Relaxed point defects in Lu2OsAl3 (P63/mmc)

Each is one defect in a periodic cell, named by the atoms that it adds and removes. Nearby atoms may have rearranged, and its site needn't be the most stable one. Unless it was free, the lattice is the bulk crystal's, which may come from another functional.

One interstitial He atom (Al12HeLu8Os4), relaxed in r2SCAN with the lattice free:
25
Lattice="0 0 -6.8907 -4.4444 -7.7099 0 -8.8872 -0.001 0" pbc="T T T"
Al -11.119 -6.438 -6.561
Al -6.72 -6.439 -6.562
Al -8.918 -2.655 -6.582
Os -8.919 -5.175 -6.377
He -4.482 -4.844 -5.168
Lu -6.31 -3.613 -5.168
Lu -2.64 -3.612 -5.168
Lu -4.476 -0.549 -5.168
Lu -8.919 -0.103 -5.168
Os -8.919 -5.175 -3.959
Al -11.119 -6.438 -3.775
Al -6.72 -6.439 -3.774
Al -8.918 -2.655 -3.754
Al -6.662 -1.335 -3.125
Al -2.288 -1.335 -3.125
Al -4.475 -5.126 -2.998
Os -4.475 -2.588 -2.93
Lu -8.92 -7.237 -1.723
Lu -10.697 -4.144 -1.723
Lu -7.141 -4.144 -1.723
Lu -0.032 -0.048 -1.723
Os -4.475 -2.588 -0.515
Al -4.475 -5.126 -0.447
Al -6.662 -1.335 -0.321
Al -2.288 -1.335 -0.321
